Relaxed surfaces of Zn10Sc4Sr3 (P-6m2)

Miller indices refer to the conventional cell with roughly a = 4.4 Å, c = 24.6 Å. A slab's termination, or an adsorbate's site, needn't be the most stable one. Unless it was free, the lattice is the bulk crystal's, which may come from another functional.

A (0001) slab (4 Sc, 3 Sr and 10 Zn atoms, net moment 0.5 μB), relaxed in r2SCAN+rVV10 with the first 11 atoms held:
17
Lattice="4.3381 0 0 -2.169 3.7569 0 0 0 35.6773" pbc="T T F"
Zn 2.169 1.252 13.533
Zn 0 2.505 13.541
Sc 0 0 14.897
Zn 2.169 1.252 16.458
Zn 0 2.505 16.487
Sc 0 0 18.077
Zn 2.169 1.252 19.648
Zn 0 2.505 19.648
Sc 0 0 21.22
Zn 2.169 1.252 22.839
Zn 0 2.505 22.81
Sr 2.169 1.252 7.687
Sr 0 0 11.309
Sc 0 0 24.394
Zn 2.169 1.252 25.769
Zn 0 2.505 25.77
Sr 0 0 27.947

A (11-22) slab (20 Sc, 15 Sr and 50 Zn atoms, net moment 2.4 μB), relaxed in r2SCAN+rVV10:
85
Lattice="7.5138 0 0 0 24.2875 0 0 0 26.9119" pbc="T T F"
Sr 0.059 15.79 7.51
Zn 2.548 17.957 8.036
Zn 5.025 17.981 8.044
Sc 0.033 19.101 8.416
Zn 2.534 20.547 8.598
Zn 5.062 20.6 8.598
Sc 0.054 22.045 8.975
Sr 0.924 11.641 9.231
Zn 5.013 23.415 9.158
Zn 2.512 23.641 9.201
Sc 7.464 0.737 9.554
Sr 3.795 15.064 9.624
Zn 2.468 2.196 9.689
Zn 4.993 2.35 9.749
Sc 0.007 3.725 10.083
Zn 2.558 4.82 10.129
Zn 5.034 4.967 10.188
Zn 1.283 17.228 10.172
Zn 6.289 17.229 10.167
Sr 0.072 7.271 10.516
Sc 3.784 18.53 10.557
Zn 1.274 20.066 10.789
Zn 6.283 20.11 10.785
Sc 3.749 21.627 11.015
Sr 4.7 11.01 11.308
Zn 1.263 23.143 11.362
Zn 6.27 23.085 11.354
Sc 3.794 0.384 11.555
Zn 1.268 1.931 11.918
Zn 6.271 1.948 11.931
Sr 0.016 14.575 11.932
Sc 3.78 3.438 12.29
Zn 2.515 16.692 12.311
Zn 5.044 16.68 12.309
Zn 1.28 4.794 12.395
Zn 6.287 4.812 12.409
Sc 0.019 18.095 12.584
Sr 3.756 6.994 12.715
Zn 2.517 19.696 12.897
Zn 5.029 19.689 12.883
Sc 0.013 21.21 13.197
Sr 0.923 10.594 13.456
Zn 2.529 22.738 13.456
Zn 5.006 22.738 13.456
Sc 0.013 24.266 13.715
Zn 2.517 1.492 14.015
Zn 5.029 1.5 14.029
Sr 3.756 14.194 14.197
Sc 0.019 3.093 14.328
Zn 1.28 16.394 14.517
Zn 6.287 16.376 14.503
Zn 2.515 4.496 14.601
Zn 5.044 4.508 14.603
Sc 3.78 17.751 14.622
Sr 0.016 6.614 14.98
Zn 6.271 19.24 14.981
Zn 1.268 19.257 14.994
Sc 3.794 20.804 15.357
Zn 1.263 22.333 15.55
Sr 4.7 10.179 15.604
Zn 6.27 22.391 15.558
Sc 3.749 23.848 15.897
Zn 1.274 1.122 16.123
Zn 6.283 1.078 16.127
Sc 3.784 2.658 16.355
Sr 0.072 13.917 16.396
Zn 1.283 3.96 16.74
Zn 6.289 3.959 16.745
Zn 5.034 16.221 16.724
Zn 2.558 16.368 16.783
Sc 0.007 17.463 16.829
Zn 4.993 18.838 17.162
Zn 2.468 18.992 17.223
Sr 3.795 6.124 17.287
Sc 7.464 20.451 17.358
Sr 0.924 9.548 17.681
Zn 2.512 21.834 17.711
Zn 5.013 22.061 17.754
Sc 0.054 23.43 17.937
Zn 2.534 0.641 18.314
Zn 5.062 0.588 18.314
Sc 0.033 2.087 18.496
Zn 2.548 3.232 18.876
Zn 5.025 3.207 18.868
Sr 0.059 5.398 19.402

A (11-20) slab (20 Sc, 15 Sr and 50 Zn atoms, net moment 2.3 μB), relaxed in r2SCAN+rVV10:
85
Lattice="7.5138 0 0 0 23.897 0 0 0 24.0761" pbc="T T F"
Sr 0.035 8.086 7.532
Sr 0.035 15.811 7.532
Zn 2.54 5.716 7.599
Zn 5.021 5.747 7.606
Zn 2.54 18.181 7.599
Zn 5.021 18.15 7.606
Zn 2.516 0 7.69
Zn 5.021 0 7.691
Zn 2.506 3.043 7.67
Zn 5.034 3.069 7.675
Sr 4.724 11.948 7.734
Zn 5.034 20.828 7.675
Zn 2.506 20.854 7.67
Sc 0.011 1.523 7.77
Sc 0.018 4.552 7.754
Sc 0.018 19.345 7.754
Sc 0.011 22.374 7.77
Sr 3.781 8.252 9.719
Sr 3.781 15.645 9.719
Sc 3.773 1.547 9.826
Zn 6.285 6.041 9.831
Zn 1.276 6.052 9.831
Sr 0.94 11.948 9.806
Zn 1.276 17.845 9.831
Zn 6.285 17.856 9.831
Sc 3.773 22.35 9.826
Zn 1.268 0 9.908
Zn 6.276 0 9.908
Zn 1.269 3.133 9.9
Zn 6.28 3.124 9.901
Zn 1.269 20.764 9.9
Zn 6.28 20.773 9.901
Sc 3.778 4.678 9.954
Sc 3.778 19.219 9.954
Zn 2.533 0 12.038
Zn 5.011 0 12.038
Sc 0.016 1.551 12.038
Zn 2.52 3.097 12.038
Zn 5.03 3.11 12.038
Sc 0.023 4.73 12.038
Zn 2.517 6.158 12.038
Zn 5.042 6.156 12.038
Sr 0.011 8.325 12.038
Sr 4.672 11.948 12.038
Sr 0.011 15.572 12.038
Zn 2.517 17.739 12.038
Zn 5.042 17.741 12.038
Sc 0.023 19.167 12.038
Zn 2.52 20.8 12.038
Zn 5.03 20.787 12.038
Sc 0.016 22.346 12.038
Sc 3.778 4.678 14.122
Sc 3.778 19.219 14.122
Zn 1.268 0 14.168
Zn 6.276 0 14.168
Sc 3.773 1.547 14.25
Zn 1.269 3.133 14.176
Zn 6.28 3.124 14.176
Zn 6.285 6.041 14.245
Zn 1.276 6.052 14.246
Zn 1.276 17.845 14.246
Zn 6.285 17.856 14.245
Zn 1.269 20.764 14.176
Zn 6.28 20.773 14.176
Sc 3.773 22.35 14.25
Sr 0.94 11.948 14.27
Sr 3.781 8.252 14.357
Sr 3.781 15.645 14.357
Sc 0.011 1.523 16.306
Sc 0.018 4.552 16.322
Sr 4.724 11.948 16.342
Sc 0.018 19.345 16.322
Sc 0.011 22.374 16.306
Zn 2.516 0 16.386
Zn 5.021 0 16.385
Zn 2.506 3.043 16.406
Zn 5.034 3.069 16.401
Zn 5.034 20.828 16.401
Zn 2.506 20.854 16.406
Zn 2.54 5.716 16.477
Zn 5.021 5.747 16.471
Sr 0.035 8.086 16.544
Sr 0.035 15.811 16.544
Zn 2.54 18.181 16.477
Zn 5.021 18.15 16.471

A (10-15) slab (16 Sc, 12 Sr and 40 Zn atoms, net moment 1.1 μB), relaxed in r2SCAN+rVV10 with the first 25 atoms held:
68
Lattice="4.3381 0 0 2.169 30.396 0 0 0 27.2489" pbc="T T F"
Sc 2.169 26.988 11.642
Zn 4.338 24.979 11.655
Zn 4.338 29.035 11.658
Zn 4.338 17.076 11.814
Zn 4.338 1.706 12.476
Zn 2.169 24.205 12.64
Zn 2.169 20.171 12.655
Sc 4.338 22.196 12.654
Sr 2.169 4.226 12.864
Zn 2.169 0.938 13.465
Sc 2.169 17.374 13.642
Zn 4.338 19.375 13.622
Zn 4.338 27.464 13.609
Sc 2.169 29.488 13.607
Zn 4.338 15.534 13.788
Sr 4.338 7.846 14.117
Sr 4.338 12.24 14.385
Zn 2.169 22.657 14.609
Sc 4.338 24.666 14.595
Zn 2.169 26.713 14.612
Zn 2.169 14.754 14.768
Zn 4.338 29.78 15.43
Zn 4.338 17.85 15.609
Sc 2.169 19.874 15.607
Zn 4.338 21.883 15.594
Sc 4.338 3.486 7.694
Zn 2.169 1.759 7.873
Sr 4.338 12.47 8.402
Zn 4.338 20.972 8.358
Sr 4.338 17.073 8.474
Zn 4.338 0.869 8.708
Sc 4.338 29.289 8.707
Zn 2.169 27.47 8.913
Zn 2.169 19.723 8.977
Zn 2.169 4.067 9.313
Sc 2.169 24.548 9.678
Zn 4.338 26.565 9.715
Sr 4.338 6.511 9.839
Zn 4.338 22.833 9.942
Zn 4.338 3.252 10.432
Zn 2.169 29.714 10.623
Sc 2.169 1.385 10.661
Zn 2.169 21.775 10.717
Zn 2.169 17.877 10.81
Sc 4.338 19.72 10.785
Sr 2.169 10.132 11.268
Sr 2.169 14.593 11.359
Sr 4.338 1.879 15.876
Zn 2.169 25.073 16.523
Sc 4.338 27.134 16.455
Zn 2.169 29.001 16.461
Sc 4.338 15.077 16.581
Zn 2.169 17.125 16.609
Zn 2.169 13.21 16.811
Sr 2.169 5.524 17.001
Zn 4.338 24.027 17.31
Sr 2.169 9.957 17.391
Zn 4.338 20.277 17.52
Sc 2.169 22.308 17.571
Zn 4.338 12.388 17.919
Zn 2.169 19.375 18.339
Zn 2.169 27.117 18.271
Zn 2.169 15.593 18.541
Sc 4.338 17.56 18.55
Sr 4.338 29.648 18.82
Zn 4.338 25.89 18.891
Zn 4.338 14.697 19.369
Sc 2.169 12.972 19.547

A (10-10) slab (12 Sc, 9 Sr and 30 Zn atoms, net moment 2.7 μB), relaxed in r2SCAN+rVV10 with the first 17 atoms held:
51
Lattice="4.3381 0 0 0 23.897 0 0 0 25.4183" pbc="T T F"
Zn 0 0 11.457
Zn 0 3.162 11.457
Zn 0 6.108 11.457
Zn 0 17.789 11.457
Zn 0 20.735 11.457
Zn 2.169 0 12.709
Zn 2.169 3.191 12.709
Zn 2.169 6.115 12.709
Sr 2.169 11.948 12.709
Zn 2.169 17.782 12.709
Zn 2.169 20.706 12.709
Sc 0 1.571 13.961
Sc 0 4.751 13.961
Sr 0 8.329 13.961
Sr 0 15.568 13.961
Sc 0 19.145 13.961
Sc 0 22.326 13.961
Zn 2.169 2.514 7.731
Zn 2.169 5.075 7.696
Zn 2.169 18.822 7.696
Zn 2.169 21.383 7.731
Zn 2.169 0 7.841
Zn 0 3.154 8.919
Zn 0 5.77 8.873
Zn 0 18.127 8.873
Zn 0 20.742 8.919
Zn 0 0 8.984
Sr 0 11.948 9.128
Sr 2.169 8.206 10.017
Sr 2.169 15.691 10.017
Sc 2.169 1.541 10.265
Sc 2.169 4.689 10.286
Sc 2.169 19.208 10.286
Sc 2.169 22.356 10.265
Zn 2.169 0 15.154
Zn 2.169 3.202 15.165
Zn 2.169 6.13 15.208
Zn 2.169 17.767 15.208
Zn 2.169 20.695 15.165
Sr 0 11.948 16.381
Zn 0 0 16.541
Zn 0 3.192 16.519
Zn 0 20.705 16.519
Zn 0 6.109 16.572
Zn 0 17.788 16.572
Sc 2.169 1.584 17.456
Sc 2.169 22.313 17.456
Sc 2.169 4.708 17.575
Sr 2.169 8.325 17.608
Sr 2.169 15.572 17.608
Sc 2.169 19.189 17.575

A (10-13) slab (16 Sc, 12 Sr and 40 Zn atoms, net moment 0.5 μB), relaxed in r2SCAN+rVV10 with the first 26 atoms held:
68
Lattice="4.3381 0 0 2.169 26.4214 0 0 0 28.5423" pbc="T T F"
Sc 2.169 18.59 11.9
Zn 2.169 13.412 12.227
Sr 4.338 10.876 12.416
Zn 4.338 16.617 12.355
Sr 2.169 2.725 12.726
Zn 4.338 23.431 12.799
Zn 4.338 0.182 12.911
Sr 4.338 6.533 13.137
Sc 2.169 21.432 13.241
Zn 2.169 16.057 13.475
Zn 4.338 19.477 13.703
Sc 4.338 14.111 13.942
Zn 4.338 26.076 14.046
Zn 2.169 12.35 14.496
Sc 2.169 24.309 14.597
Zn 2.169 18.943 14.836
Zn 4.338 22.336 15.052
Sc 4.338 16.988 15.298
Zn 4.338 11.809 15.625
Sr 2.169 9.273 15.814
Zn 2.169 15.015 15.753
Sr 4.338 1.123 16.123
Zn 2.169 21.828 16.197
Zn 4.338 25.001 16.309
Sr 2.169 4.931 16.535
Sc 4.338 19.829 16.639
Sc 4.338 0.819 7.851
Zn 2.169 16.411 7.97
Zn 2.169 22.476 8.203
Zn 4.338 25.579 8.418
Sc 4.338 20.162 8.503
Zn 4.338 15.352 8.866
Sr 2.169 12.689 8.965
Zn 2.169 18.554 9.103
Zn 2.169 1.76 9.272
Sr 4.338 4.246 9.297
Zn 2.169 24.878 9.412
Sr 2.169 8.134 9.814
Sc 4.338 23.012 9.915
Zn 4.338 17.729 10.117
Zn 2.169 20.988 10.265
Zn 4.338 1.195 10.56
Sc 2.169 15.754 10.628
Zn 4.338 13.955 11.068
Sc 4.338 25.881 11.21
Zn 4.338 20.495 11.411
Zn 2.169 23.927 11.701
Zn 4.338 14.482 16.837
Zn 2.169 17.914 17.125
Sc 2.169 12.54 17.327
Zn 2.169 24.468 17.474
Sc 4.338 22.67 17.911
Zn 4.338 10.801 17.976
Zn 4.338 17.434 18.276
Zn 2.169 20.685 18.416
Sc 2.169 15.402 18.637
Zn 4.338 13.541 19.134
Sr 4.338 7.721 19.264
Zn 2.169 10.218 19.256
Zn 4.338 19.868 19.435
Sr 4.338 25.727 19.638
Zn 2.169 23.051 19.67
Sr 4.338 3.291 19.757
Sc 2.169 18.259 20.035
Zn 2.169 12.819 20.111
Zn 4.338 15.949 20.34
Zn 4.338 22.007 20.571
Sc 4.338 11.162 20.682

A (11-23) slab (20 Sc, 15 Sr and 50 Zn atoms, net moment 1.3 μB), relaxed in r2SCAN+rVV10 with the first 38 atoms held:
85
Lattice="7.5138 0 0 3.7569 24.7671 0 0 0 28.1478" pbc="T T F"
Sr 7.514 13.881 11.886
Zn 6.261 22.488 11.981
Zn 8.766 22.488 11.981
Sr 3.757 6.327 12.076
Sc 3.757 24.003 12.394
Zn 2.505 16.025 12.469
Zn 5.009 16.017 12.467
Zn 2.505 0.771 12.812
Zn 5.009 0.799 12.819
Sc 7.514 17.333 12.826
Sr 8.766 9.819 13.027
Sc 7.514 2.305 13.229
Zn 5.009 18.839 13.236
Zn 10.018 18.867 13.243
Zn 2.505 3.614 13.586
Zn 5.009 3.621 13.588
Sc 7.514 20.402 13.661
Sr 3.757 13.312 13.978
Zn 5.009 21.918 14.074
Zn 10.018 21.918 14.074
Sr 7.514 5.757 14.169
Sc 7.514 23.434 14.487
Zn 8.766 15.448 14.56
Zn 6.261 15.455 14.562
Zn 1.252 0.229 14.912
Zn 6.261 0.201 14.905
Sc 3.757 16.763 14.918
Sr 5.009 9.249 15.12
Sc 3.757 1.735 15.322
Zn 6.261 18.297 15.336
Zn 8.766 18.269 15.328
Zn 6.261 3.044 15.679
Zn 1.252 3.051 15.681
Sc 3.757 19.832 15.754
Sr 7.514 12.742 16.071
Zn 6.261 21.348 16.167
Zn 8.766 21.348 16.167
Sr 3.757 5.187 16.262
Sr 7.513 15.489 7.597
Zn 5.008 17.551 8.255
Zn 10.038 17.583 8.275
Sc 7.514 18.7 8.734
Zn 4.999 20.093 9.051
Zn 9.986 20.194 9.066
Sc 7.475 21.601 9.55
Sr 3.766 14.638 9.684
Zn 10.023 23.009 9.858
Zn 5 23.207 9.911
Zn 6.257 16.702 10.358
Zn 8.769 16.682 10.351
Sc 7.548 24.557 10.363
Zn 1.28 1.276 10.665
Zn 6.273 1.328 10.689
Sc 3.749 17.978 10.802
Sr 4.998 10.486 11.037
Sc 3.762 2.757 11.161
Zn 6.261 19.495 11.197
Zn 8.762 19.495 11.194
Zn 1.246 3.932 11.334
Zn 6.261 3.983 11.361
Sc 3.775 21.014 11.555
Sc 3.778 22.824 16.591
Zn 2.508 15.078 16.789
Zn 5.004 15.125 16.808
Sc 7.521 16.306 16.99
Zn 6.265 24.352 16.957
Zn 8.769 24.351 16.957
Sr 8.754 8.623 17.124
Sc 7.529 1.105 17.347
Zn 10.03 17.727 17.454
Zn 5.039 17.791 17.483
Zn 2.529 2.388 17.795
Zn 5.042 2.366 17.79
Sc 7.549 19.279 17.78
Zn 5 20.625 18.234
Zn 10.025 20.85 18.292
Sr 7.585 4.485 18.493
Sc 7.464 22.241 18.595
Sr 4.996 7.878 19.146
Zn 9.976 23.627 19.082
Zn 4.987 23.773 19.102
Sc 3.761 0.38 19.418
Zn 6.312 1.415 19.877
Zn 1.279 1.578 19.88
Sr 3.894 3.641 20.536

A (11-21) slab (20 Sc, 15 Sr and 50 Zn atoms, net moment 1.4 μB), relaxed in r2SCAN+rVV10 with the first 29 atoms held:
85
Lattice="7.5138 0 0 3.7569 23.9952 0 0 0 25.8736" pbc="T T F"
Sc 3.757 0.976 11.082
Zn 1.252 2.589 11.229
Zn 6.261 2.56 11.226
Sc 3.757 4.144 11.37
Zn 1.252 5.502 11.493
Zn 6.261 5.494 11.492
Sr 3.757 7.706 11.693
Sr 8.766 11.311 12.02
Sr 3.757 14.916 12.348
Zn 6.261 17.128 12.548
Zn 8.766 17.121 12.548
Sc 3.757 18.479 12.671
Zn 8.766 20.033 12.812
Zn 6.261 20.062 12.815
Sc 3.757 21.646 12.958
Zn 6.261 23.211 13.1
Zn 8.766 23.211 13.1
Sc 7.514 0.78 13.242
Zn 2.505 2.364 13.386
Zn 5.009 2.393 13.389
Sc 7.514 3.948 13.53
Zn 2.505 5.298 13.652
Zn 5.009 5.306 13.653
Sr 7.514 7.51 13.853
Sr 5.009 11.115 14.18
Sr 7.514 14.72 14.508
Zn 5.009 16.925 14.708
Zn 10.018 16.932 14.708
Sc 7.514 18.283 14.831
Sr 8.78 11.844 7.89
Sr 3.847 15.585 7.864
Zn 6.296 17.983 8.138
Zn 8.781 17.859 8.153
Sc 3.755 19.082 8.402
Zn 8.751 20.518 8.474
Zn 6.222 20.651 8.471
Sc 3.706 22.095 8.735
Zn 6.262 23.523 8.777
Zn 8.762 23.736 8.792
Sc 7.552 1.146 8.997
Zn 5.042 2.65 9.017
Zn 2.522 2.713 9.035
Zn 2.512 5.426 9.217
Zn 5.011 5.376 9.206
Sc 7.526 4.196 9.256
Sr 7.529 7.764 9.402
Sr 5.03 11.587 9.934
Sr 7.543 15.223 10.048
Zn 5.025 17.41 10.346
Zn 10.032 17.405 10.35
Sc 7.521 18.745 10.567
Zn 5.011 20.294 10.683
Zn 10.019 20.271 10.686
Sc 7.541 21.873 10.781
Zn 5.011 23.394 10.979
Zn 10.022 23.441 10.985
Zn 5.008 19.873 14.939
Zn 10.016 19.853 14.933
Sc 7.538 21.442 15.14
Zn 5.007 22.975 15.212
Zn 10.018 23.029 15.217
Sc 3.735 0.549 15.412
Zn 6.263 2.119 15.513
Zn 1.254 2.155 15.51
Sc 3.764 3.674 15.633
Zn 1.266 5.004 15.846
Zn 6.266 5.014 15.853
Sr 3.772 7.207 16.162
Sr 8.651 10.879 16.295
Sr 3.815 14.674 16.817
Sc 3.751 18.227 16.929
Zn 6.275 17.044 17.004
Zn 8.775 16.954 16.972
Zn 8.752 19.665 17.144
Zn 6.225 19.78 17.165
Sc 3.709 21.272 17.187
Zn 6.258 22.701 17.406
Zn 8.756 22.907 17.424
Sc 7.548 0.326 17.463
Zn 5.041 1.811 17.722
Zn 2.512 1.857 17.721
Sc 7.527 3.329 17.8
Zn 2.529 4.505 18.061
Zn 5.015 4.496 18.055
Sr 7.571 6.764 18.295

A (11-22) slab (20 Sc, 15 Sr and 50 Zn atoms, net moment 1.6 μB), relaxed in r2SCAN+rVV10 with the first 31 atoms held:
85
Lattice="7.5138 0 0 0 24.2875 0 0 0 26.1211" pbc="T T F"
Sc 0 24.284 11.207
Zn 2.505 1.561 11.491
Zn 5.009 1.59 11.496
Sr 3.757 14.156 11.573
Sc 0 3.125 11.775
Zn 2.505 4.46 12.017
Zn 5.009 4.467 12.019
Zn 1.252 16.334 11.968
Zn 6.261 16.341 11.97
Sc 3.757 17.675 12.212
Sr 0 6.645 12.414
Zn 1.252 19.211 12.491
Zn 6.261 19.24 12.496
Sc 3.757 20.805 12.78
Sr 5.009 10.207 13.061
Zn 1.252 22.35 13.061
Zn 6.261 22.35 13.061
Sc 3.757 23.896 13.341
Zn 1.252 1.202 13.63
Zn 6.261 1.174 13.625
Sr 0 13.768 13.707
Sc 3.757 2.738 13.909
Zn 5.009 15.946 14.102
Zn 2.505 15.954 14.104
Zn 1.252 4.08 14.153
Zn 6.261 4.072 14.151
Sc 0 17.288 14.346
Sr 3.757 6.258 14.548
Zn 5.009 18.824 14.625
Zn 2.505 18.852 14.63
Sc 0 20.417 14.914
Zn 6.281 17.68 7.747
Zn 1.206 17.813 7.741
Sc 3.766 18.69 8.013
Sr 0.018 7.059 8.114
Zn 6.255 20.226 8.204
Zn 1.302 20.315 8.192
Sc 3.787 21.669 8.633
Zn 1.252 23.071 8.795
Zn 6.27 23.168 8.815
Sr 4.928 10.909 8.864
Sc 3.742 0.396 9.145
Sr 0.04 14.752 9.245
Zn 6.254 1.94 9.334
Zn 1.253 2.008 9.349
Sc 3.759 3.441 9.667
Zn 1.272 4.732 9.787
Zn 6.267 4.696 9.771
Zn 4.992 16.817 9.784
Zn 2.509 16.852 9.778
Sr 3.785 6.964 10.209
Sc 7.505 18.118 10.196
Zn 2.498 19.661 10.381
Zn 5.01 19.65 10.388
Sc 7.507 21.217 10.647
Sr 1.168 10.544 10.883
Zn 2.504 22.764 10.975
Zn 5.01 22.762 10.976
Zn 2.504 21.937 15.147
Zn 5.01 21.938 15.145
Sr 1.168 9.869 15.238
Sc 7.507 23.484 15.474
Zn 2.498 0.753 15.74
Zn 5.01 0.763 15.733
Sc 7.505 2.295 15.925
Sr 3.785 13.45 15.912
Zn 2.509 3.561 16.343
Zn 4.992 3.596 16.337
Zn 1.272 15.681 16.334
Zn 6.267 15.718 16.35
Sc 3.759 16.972 16.454
Zn 1.253 18.405 16.772
Zn 6.254 18.473 16.787
Sr 0.04 5.661 16.876
Sc 3.742 20.017 16.976
Sr 4.928 9.504 17.257
Zn 6.27 21.533 17.306
Zn 1.252 21.63 17.326
Sc 3.787 23.032 17.488
Zn 1.302 0.098 17.929
Zn 6.255 0.188 17.917
Sr 0.018 13.354 18.007
Sc 3.766 1.723 18.108
Zn 1.206 2.601 18.38
Zn 6.281 2.733 18.374

A (10-11) slab (12 Sc, 9 Sr and 30 Zn atoms, net moment 4.3 μB), relaxed in r2SCAN+rVV10 with the first 21 atoms held:
51
Lattice="4.3381 0 0 2.169 24.1905 0 0 0 26.2833" pbc="T T F"
Zn 2.169 16.594 10.957
Zn 2.169 1.762 11.161
Zn 2.169 19.483 11.411
Zn 2.169 4.672 11.618
Sr 4.338 14.212 11.85
Zn 2.169 22.635 11.907
Zn 4.338 1.596 12.402
Sc 4.338 17.746 12.406
Zn 4.338 4.485 12.856
Sc 4.338 20.888 12.9
Zn 2.169 16.212 13.432
Sc 4.338 23.992 13.388
Sr 4.338 10.248 13.762
Sc 2.169 2.943 13.882
Zn 2.169 19.122 13.89
Sr 2.169 6.477 14.437
Zn 2.169 22.246 14.381
Zn 4.338 16.01 14.668
Zn 4.338 1.178 14.872
Zn 4.338 18.899 15.123
Zn 4.338 4.089 15.33
Zn 4.338 2.927 7.819
Zn 4.338 20.612 7.798
Zn 4.338 23.309 8.196
Sr 2.169 14.821 8.302
Zn 2.169 1.778 8.555
Sc 2.169 18.468 8.739
Zn 2.169 4.324 8.804
Sc 2.169 21.508 9.271
Zn 4.338 16.874 9.61
Sc 4.338 0.388 9.676
Sr 2.169 10.817 10.097
Zn 4.338 19.677 10.202
Sc 4.338 3.429 10.334
Sr 4.338 6.868 10.387
Zn 4.338 22.795 10.709
Zn 4.338 22.09 15.579
Sr 2.169 13.797 15.902
Sc 2.169 17.253 15.954
Zn 2.169 1.005 16.083
Sc 2.169 20.301 16.606
Zn 2.169 3.815 16.673
Sc 2.169 23.369 17.024
Sr 2.169 9.578 17.326
Sc 4.338 2.22 17.546
Zn 4.338 16.363 17.484
Zn 4.338 18.911 17.729
Sr 4.338 5.861 18.054
Zn 4.338 21.569 18.092
Zn 2.169 0.08 18.491
Zn 2.169 17.769 18.467
